Relaxed structures: amorphous Si61Zn39 oxide

A learned potential made each cell by melting and quenching, and DFT then relaxed it at 0 K.

A cell of the glass, with its volume free (O63Si24Zn15), relaxed in r2SCAN+rVV10:
102
Lattice="10.9117 0 0 0 10.9117 0 0 0 10.9117" pbc="T T T"
O 5.568 4.91 0.12
O 1.854 9.469 0.418
O 2.995 4.843 0.476
O 8.104 5.753 0.543
O 4.323 7.23 0.675
Si 8.446 8.64 0.985
O 8.816 10.261 0.997
Si 6.862 4.942 1.133
O 7.433 3.399 1.189
Si 0.203 6.919 1.226
O 9.896 7.981 1.265
Zn 6.994 1.558 1.561
O 2.54 0.775 1.658
O 10.621 5.436 1.651
O 5.32 0.698 1.826
Si 2.024 10.151 1.889
Si 2.972 4.172 1.968
O 3.945 2.907 2.149
O 7.516 8.201 2.247
Si 3.944 1.294 2.294
O 1.35 7.352 2.291
Zn 3.507 7.674 2.259
O 1.502 3.78 2.49
O 6.282 5.517 2.562
Zn 9.792 10.708 2.654
O 3.115 9.43 2.812
O 8.524 1.204 2.891
O 9.855 3.378 2.936
Si 0.099 4.484 2.893
O 3.592 5.301 2.946
O 0.695 10.207 2.893
Si 5.041 5.721 3.568
Si 8.077 8.024 3.74
Si 8.875 2.472 3.813
O 3.773 0.919 3.946
O 4.711 7.254 3.917
O 9.061 6.827 4.027
Zn 1.108 8.169 4.035
O 7.433 3.163 4.136
O 8.775 9.575 4.062
O 6.382 0.083 4.298
O 0.161 5.214 4.329
Zn 2.012 10.778 4.741
O 5.357 4.708 4.804
O 6.919 8.376 4.871
Si 5.002 0.613 4.967
Si 7.41 9.945 4.956
O 9.574 2.098 5.224
Si 6.314 3.496 5.208
Si 10.1 6.22 5.211
Zn 4.158 8.383 5.343
O 2.265 9.003 5.396
O 1.215 1.366 5.485
O 5.343 2.148 5.556
O 0.161 7.467 5.608
O 4.555 10.405 6.033
Si 10.773 1.647 6.244
O 9.245 5.496 6.314
O 7.704 10.38 6.444
O 6.9 3.808 6.659
O 10.167 0.293 6.986
O 3.812 7.338 6.973
Zn 1.764 7.828 6.998
Zn 4.262 2.854 7.129
O 3.922 4.687 7.248
Si 8.634 0.252 7.488
O 10.897 2.74 7.478
O 8.126 1.747 7.689
Zn 8.018 5.807 7.738
Si 4.64 6.15 7.725
O 6.199 6.344 7.742
O 3.166 1.447 7.815
Zn 3.686 10.308 7.778
Si 7.254 3.037 8.04
O 1.175 6.202 8.082
O 5.78 2.457 8.525
O 2.216 9.267 8.536
Zn 2.451 4.861 8.557
O 9.527 6.85 8.72
O 7.972 4.106 8.944
O 8.423 10.375 8.872
Si 0.051 3.041 9.062
O 5.146 10.724 9.055
Si 10.906 6.168 9.189
Zn 9.248 8.607 9.2
Si 2.667 1.737 9.33
O 1.738 3.121 9.336
O 3.94 6.041 9.272
O 10.581 4.574 9.493
Si 5.429 1.31 9.688
O 10.732 9.722 9.736
O 1.65 0.605 9.789
Si 1.414 9.886 9.812
Zn 6.689 9.956 9.956
O 10.074 2.172 10.081
O 3.998 1.903 10.255
Zn 9.577 0.344 10.371
O 6.776 1.048 10.524
O 7.676 8.433 10.492
O 0.608 6.811 10.556
Zn 8.825 4.081 10.723
Si 4.254 5.832 10.871

A cell of the glass, with its volume free (O63Si24Zn15), relaxed in r2SCAN+rVV10:
102
Lattice="11.333 0 0 0 11.333 0 0 0 11.333" pbc="T T T"
O 10.718 4.842 0.011
Si 4.114 1.196 0.293
O 6.481 4.539 0.251
O 5.144 11.287 0.265
O 9.091 7.299 0.364
O 7.571 10.379 0.523
Si 9.141 10.762 0.527
O 0.843 0.412 0.706
Zn 2.873 5.968 0.705
Zn 5.727 8.01 0.839
O 8.942 3.136 0.883
O 2.223 8.078 0.859
O 4.75 6.355 0.965
Si 10.085 4.205 1.388
Si 5.961 5.412 1.521
Zn 0.395 1.808 1.712
O 3.537 1.615 1.808
O 7.113 6.512 1.833
Si 8.735 6.843 1.914
O 9.782 10.965 2
O 11.189 3.424 2.23
Zn 3.898 3.479 2.214
O 2.53 4.852 2.218
O 9.416 5.402 2.21
Si 2.005 8.636 2.416
O 5.78 8.987 2.35
O 0.597 9.394 2.577
O 5.433 4.521 2.788
O 3.193 9.707 2.788
O 9.116 7.93 2.977
Si 10.888 10.54 3.105
Zn 3.395 0.46 3.323
O 2.165 7.281 3.271
Si 4.786 9.541 3.41
O 0.453 0.584 3.485
Si 2.092 5.673 3.57
O 5.127 11.092 3.807
O 0.557 5.348 3.947
O 10.141 10.193 4.453
O 1.121 2.858 4.617
O 3.156 5.236 4.722
O 4.592 8.644 4.74
Zn 8.841 8.707 4.652
O 9.879 3.55 4.843
Si 0.027 4.08 4.831
Zn 5.13 5.505 4.768
Si 1.042 1.261 4.905
O 2.588 0.751 5.009
O 6.404 6.777 5.181
O 7.094 9.366 5.152
Zn 6.462 11.166 5.295
Si 5.948 8.252 5.621
Zn 8.857 2.616 6.095
O 0.163 0.898 6.22
O 0.48 4.66 6.329
Zn 9.921 10.935 6.256
O 8.383 0.79 6.443
Zn 2.946 4.264 6.423
Zn 3.879 1.401 6.493
O 5.626 0.951 6.554
O 9.615 9.012 6.641
O 4.895 4.648 6.661
O 9.058 6.446 6.989
O 5.58 8.574 7.138
O 2.627 2.578 7.208
O 8.082 3.881 7.252
O 0.083 7.173 7.519
Si 0.629 5.659 7.568
Si 9.867 7.744 7.563
Zn 7.035 0.677 7.837
Zn 1.14 1.661 7.842
O 2.259 5.79 7.766
Si 8.273 5.322 7.86
Si 5.457 5.103 8.084
O 6.809 5.993 8.162
O 0.141 4.809 8.835
O 4.534 6.277 8.821
Zn 5.73 8.057 8.843
O 5.517 3.862 9.121
O 9.427 8.027 9.111
Si 2.952 6.209 9.207
O 0.591 0.804 9.333
O 8.966 5.3 9.353
O 6.709 11.121 9.389
O 2.625 7.748 9.602
O 9.894 2.916 9.756
Si 10.274 4.492 9.838
O 7.323 2.408 10.286
O 2.586 5.21 10.37
O 1.677 9.983 10.376
O 5.864 8.909 10.515
Si 1.435 0.256 10.56
O 2.936 0.946 10.573
Si 6.061 3.378 10.551
O 0.204 7.686 10.616
Si 9.969 8.127 10.633
Si 1.629 8.438 10.67
Si 8.847 2.303 10.83
Si 6.337 10.489 10.779
O 9.285 0.799 11.045
O 9.998 9.675 11.058
O 4.855 2.604 11.301

A cell of the glass, with its volume free (O61Si23Zn15), relaxed in r2SCAN+rVV10:
99
Lattice="11.1146 0 0 0 11.1146 0 0 0 11.1146" pbc="T T T"
O 1.196 5.623 0.107
O 7.499 6.765 0.05
Zn 0.451 7.297 0.273
O 0.028 9.169 0.374
O 5.083 7.85 0.484
Si 3.332 0.152 0.933
Si 1.304 2.343 0.948
O 9.767 4.178 0.936
O 1.805 0.801 0.972
O 2.626 3.317 1.093
O 8.875 10.499 1.126
Zn 8.85 5.793 1.205
Si 6.488 7.432 1.165
O 2.887 9.76 1.414
Zn 3.064 7.865 1.709
O 4.355 0.951 1.833
O 7.102 8.718 1.85
Zn 0.923 9.896 2.071
O 6.322 6.223 2.205
O 0.34 2.633 2.265
Si 10.523 3.966 2.337
O 3.631 6.119 2.276
O 9.803 6.92 2.345
O 1.174 7.768 2.386
Si 8.089 9.858 2.397
Zn 2.422 4.628 2.634
Zn 4.212 2.571 2.702
O 0.531 5.14 2.772
Si 5.028 5.72 3.082
Si 0.086 6.751 3.078
O 7.199 10.978 3.144
O 5.078 4.146 3.272
O 0.066 11.004 3.327
O 9.192 9.281 3.421
O 9.413 4.064 3.503
O 2.702 3.209 4.002
O 7.856 2.174 4.255
Si 10.119 10.314 4.31
O 5.025 6.651 4.411
Si 7.538 0.615 4.543
O 0.165 6.785 4.688
Si 9.06 3.13 4.785
Zn 1.15 2.56 4.889
O 8.947 0.03 5.115
O 10.457 2.439 5.26
O 2.662 7.091 5.325
O 10.957 9.526 5.434
O 6.236 0.468 5.518
Zn 3.656 3.662 5.687
Si 4.207 6.818 5.803
Si 1.215 6.703 5.923
O 5.422 2.957 6.023
O 8.572 3.836 6.164
O 6.93 6.249 6.336
O 9.219 7.764 6.387
Zn 6.736 4.399 6.642
O 1.308 5.244 6.553
O 4.242 5.411 6.63
O 4.551 8.19 6.629
Si 5.799 1.533 6.681
O 2.015 2.849 6.659
Si 10.509 8.668 6.717
Si 7.831 7.31 7.071
O 0.671 7.72 7.074
Zn 9.906 2.902 7.265
O 7.014 8.71 7.363
O 7.151 1.674 7.597
O 4.578 1.079 7.71
Si 1.493 4.033 7.655
Si 5.494 8.644 7.865
O 10.206 9.665 7.941
O 10.487 1.285 8.046
O 0.018 3.979 8.375
Zn 4.52 4.777 8.509
O 6.181 3.843 8.597
O 8.186 6.742 8.569
Si 10.928 10.972 8.58
O 5.141 9.981 8.705
O 2.641 4.253 8.778
O 1.375 10.719 8.768
Si 6.947 2.471 9.04
O 5.282 7.473 8.977
Si 4.863 0.398 9.188
O 8.346 2.786 9.715
Zn 2.331 9.567 9.752
O 5.983 1.371 9.864
Zn 9.983 1.986 9.987
Si 8.628 7.228 10.001
O 10.148 11.084 10.084
O 8.779 8.816 10.233
Zn 10.943 4.634 10.263
Si 4.349 7.188 10.263
O 2.899 7.913 10.321
O 3.744 0.098 10.398
O 4.349 5.59 10.364
O 9.932 6.439 10.483
O 0.486 2.657 10.726
Zn 2.7 4.647 10.708
Si 9.732 9.849 11.042

A cell of the glass, with its volume free (O63Si24Zn15), relaxed in r2SCAN+rVV10:
102
Lattice="11.0227 0 0 0 11.0227 0 0 0 11.0227" pbc="T T T"
O 4.267 3.973 0.162
Si 10.444 2.247 0.276
Si 3.535 2.453 0.282
O 8.469 7.076 0.286
Si 7.986 5.574 0.557
O 2.504 7.135 0.61
O 0.269 8.705 0.748
Zn 10.138 10.172 0.793
O 6.529 3.051 1.106
O 6.376 5.639 1.053
Zn 7.348 1.438 1.3
Si 5.511 4.244 1.28
O 8.928 4.777 1.55
Si 1.452 8.006 1.521
O 3.008 2.128 1.71
O 6.825 8.763 1.652
O 8.299 10.913 1.677
O 10.731 2.329 1.827
O 2.288 9.213 2.261
O 0.927 6.858 2.579
Si 7.74 9.673 2.604
O 4.803 4.445 2.701
Zn 6.061 7.236 2.719
O 4.44 10.694 3.034
O 10.673 10.983 3.016
O 4.403 7.915 3.107
O 9.084 8.985 3.241
Si 3.594 9.264 3.218
Si 10.594 1.599 3.264
Zn 8.43 5.152 3.28
O 6.433 1.59 3.474
Zn 2.455 2.043 3.477
O 9.063 1.987 3.648
O 2.41 4.832 3.656
O 7.423 6.646 3.836
Si 1.285 5.984 3.864
O 6.851 10.142 3.908
Si 5.643 0.22 3.994
Si 3.921 4.346 4.042
Si 10.147 9.864 4.096
O 0.771 1.969 4.228
Si 7.65 2.359 4.34
O 7.425 3.923 4.434
O 10.926 5.27 4.421
O 3.805 2.85 4.676
O 0.302 9.004 4.735
O 2.949 9.417 4.734
O 1.846 6.96 5.03
O 4.659 5.285 5.129
Si 1.735 8.547 5.331
O 9.401 10.639 5.303
O 5.104 0.48 5.485
Zn 7.154 5.91 5.524
O 7.672 1.634 5.803
Si 10.397 4.934 5.924
O 10.287 3.297 6.107
O 8.92 5.527 6.222
Si 8.532 0.393 6.395
Zn 4.629 2.216 6.464
Si 4.651 5.391 6.752
O 1.784 8.686 6.935
O 6.08 6.137 7.106
Zn 5.482 10.448 7.054
O 0.21 5.483 7.194
O 7.519 10.459 7.215
O 3.499 6.283 7.362
O 9.614 1.048 7.463
Si 10.204 2.557 7.525
O 4.576 3.92 7.489
O 4.436 9.003 7.718
Zn 1.697 6.391 7.937
O 5.077 1.065 8.067
Zn 9.288 5.647 8.136
Si 2.843 9.16 8.105
O 0.63 2.552 8.271
O 9.139 3.441 8.448
Zn 5.582 7.5 8.455
O 2.487 10.644 8.556
O 9.474 7.288 8.856
Zn 7.971 10.323 9.039
O 2.017 4.809 9.223
O 2.438 7.979 9.196
O 6.728 2.578 9.315
Zn 3.973 4.86 9.271
Si 5.715 1.292 9.518
Si 1.278 3.442 9.499
O 7.037 8.356 9.467
Zn 1.399 0.394 9.725
Si 8.11 3.25 9.733
O 4.562 6.58 9.933
Si 8.598 7.986 9.973
O 2.359 2.374 10.136
O 7.937 4.811 10.11
O 6.636 0.111 10.17
O 9.143 9.5 10.253
Si 3.485 7.687 10.482
O 0.076 3.543 10.581
O 4.629 1.451 10.698
O 10.963 0.784 10.788
O 4.211 9.065 10.804
O 8.846 2.298 10.857
Zn 6.033 9.352 11.013
